Relaxed structures: CdTe/Zn0.1875Mg0.8125Se0.125Te0.875 on CdTe(001)

Each layer is strained to the substrate's lattice, and an alloy is one quasirandom cell.

Bulk Zn0.1875Mg0.8125Se0.125Te0.875, strained in its (001) plane (13 Mg, 2 Se, 14 Te and 3 Zn atoms), relaxed in r2SCAN+rVV10:
32
Lattice="9.232 0 0 0 9.232 0 0 0 12.0547" pbc="T T T"
Zn 9.14 0.027 0.845
Mg 4.631 4.617 0.775
Mg 9.227 4.614 0.81
Mg 4.734 9.23 0.865
Te 2.238 0.029 2.213
Se 6.989 0.027 2.226
Te 2.33 4.585 2.358
Te 6.909 4.59 2.381
Mg 6.932 7.095 3.677
Mg 6.813 2.135 3.789
Mg 2.304 6.981 3.788
Mg 2.421 2.245 3.9
Se 4.641 2.191 5.285
Te 9.206 2.218 5.275
Te 4.645 7.03 5.288
Te 9.205 7.021 5.305
Mg 4.625 4.491 6.634
Zn 9.229 0.022 6.75
Zn 4.604 0.085 6.689
Mg 9.222 4.607 6.745
Te 2.32 0.026 8.13
Te 6.901 0.015 8.121
Te 2.331 4.597 8.267
Te 6.899 4.6 8.262
Mg 6.923 6.969 9.745
Mg 2.304 2.254 9.812
Mg 6.93 2.256 9.763
Mg 2.305 6.98 9.764
Te 4.637 2.274 11.329
Te 4.628 6.956 11.319
Te 9.207 2.217 11.38
Te 9.211 7.033 11.383

A superlattice of the two layers (24 Cd, 20 Mg, 4 Se, 44 Te and 4 Zn atoms), relaxed in r2SCAN:
96
Lattice="9.232 0 0 0 9.232 0 0 0 37.6969" pbc="T T T"
Cd 4.655 4.53 0.675
Cd 4.627 0.096 0.759
Cd 9.206 4.597 0.81
Cd 0.005 0.02 0.866
Te 2.347 0.021 2.438
Te 2.351 4.595 2.364
Te 6.891 4.591 2.425
Te 6.9 0.021 2.451
Cd 2.34 6.9 4.022
Cd 6.9 6.915 4.048
Cd 2.321 2.332 4.07
Cd 6.922 2.312 4.102
Te 0.013 2.312 5.713
Te 4.613 2.312 5.732
Te 0.011 6.918 5.659
Te 4.613 6.918 5.714
Cd 0.002 4.632 7.339
Cd 0.004 9.213 7.332
Cd 4.618 4.62 7.365
Cd 4.616 9.226 7.356
Te 2.304 4.618 8.992
Te 6.932 4.618 8.993
Te 2.305 9.227 8.993
Te 6.931 9.227 8.993
Cd 2.311 2.307 10.631
Cd 6.921 2.309 10.637
Cd 2.311 6.922 10.635
Cd 6.919 6.92 10.642
Te 0.004 2.312 12.274
Te 4.611 2.32 12.291
Te 0.004 6.913 12.274
Te 4.61 6.908 12.29
Cd 0.016 4.613 13.927
Cd 0.002 9.228 13.9
Cd 4.61 9.228 13.914
Cd 4.593 4.617 13.968
Te 6.929 9.221 15.535
Te 2.283 4.62 15.631
Te 6.94 4.62 15.566
Te 2.297 9.222 15.554
Cd 2.274 2.266 17.231
Cd 6.938 2.293 17.173
Cd 6.956 6.932 17.201
Cd 2.259 6.96 17.258
Te 4.631 2.291 18.806
Te 4.632 6.934 18.819
Te 9.195 2.221 18.886
Te 9.196 7.007 18.945
Mg 4.623 4.609 20.339
Mg 4.752 0 20.381
Zn 9.138 0.029 20.409
Mg 9.213 4.585 20.401
Te 2.259 0.026 21.747
Se 6.981 0.03 21.779
Te 2.327 4.575 21.92
Te 6.893 4.584 21.947
Mg 6.933 7.096 23.231
Mg 6.816 2.127 23.349
Mg 2.3 6.983 23.333
Mg 2.424 2.225 23.449
Se 4.641 2.193 24.837
Te 9.209 2.22 24.824
Te 4.641 7.03 24.834
Te 9.204 7.025 24.851
Zn 4.599 0.084 26.248
Mg 4.629 4.491 26.184
Zn 9.215 0.025 26.309
Mg 9.219 4.611 26.292
Te 2.311 0.027 27.687
Te 6.894 0.028 27.687
Te 2.329 4.609 27.814
Te 6.899 4.61 27.813
Mg 6.924 2.277 29.329
Mg 2.299 6.985 29.328
Mg 6.918 6.975 29.303
Mg 2.291 2.265 29.354
Te 9.206 2.211 30.932
Te 4.624 2.27 30.884
Te 4.624 6.972 30.875
Te 9.206 7.039 30.937
Mg 4.626 4.624 32.369
Mg 9.221 4.611 32.399
Mg 4.741 0.002 32.497
Zn 9.146 0.026 32.473
Te 2.243 0.026 33.863
Se 6.995 0.03 33.865
Te 2.322 4.589 33.929
Te 6.912 4.598 33.947
Mg 6.959 7.07 35.282
Mg 6.836 2.174 35.391
Mg 2.294 6.946 35.404
Mg 2.429 2.281 35.508
Se 4.66 2.272 36.85
Te 9.216 2.284 36.885
Te 9.206 6.948 36.926
Te 4.659 6.967 36.869
